Relaxed crystal structures

CaTiF6 (Fm-3m), relaxed in PBE0:
{"group": "Fm-3m", "cell": {"a": 8.253}, "sites": [["Ca", "4a", 0, 0, 0], ["Ti", "4b", 0.5, 0.5, 0.5], ["F", "24e", 0.2741, 0, 0]]}

BeHfF6 (Fm-3m), relaxed in PBE0:
{"group": "Fm-3m", "cell": {"a": 7.497}, "sites": [["Be", "4a", 0, 0, 0], ["Hf", "4b", 0.5, 0.5, 0.5], ["F", "24e", 0.2334, 0, 0]]}

BaSiF6 (R-3m), relaxed in PBE0:
{"group": "R-3m", "cell": {"a": 7.253, "c": 7.012}, "sites": [["Si", "3a", 0, 0, 0], ["Ba", "3b", 0, 0, 0.5], ["F", "18h", 0.1089, 0.8911, 0.1423]]}

NaTaF6 (Fm-3m), relaxed in PBE0:
{"group": "Fm-3m", "cell": {"a": 8.43}, "sites": [["Na", "4a", 0, 0, 0], ["Ta", "4b", 0.5, 0.5, 0.5], ["F", "24e", 0.2743, 0, 0]]}

MgHfF6 (P312), relaxed in PBE0:
{"group": "P312", "cell": {"a": 5.104, "c": 4.799}, "sites": [["Hf", "1a", 0, 0, 0], ["Mg", "1d", "1/3", "2/3", 0.5], ["F", "6l", 0.2928, 0.335, 0.2493]]}

MgHfF6 (P4/mmm), relaxed in PBE0:
{"group": "P4/mmm", "cell": {"a": 5.66, "c": 4.04}, "sites": [["Hf", "1a", 0, 0, 0], ["Mg", "1c", 0.5, 0.5, 0], ["F", "1b", 0, 0, 0.5], ["F", "1d", 0.5, 0.5, 0.5], ["F", "4j", 0.2469, 0.2469, 0]]}
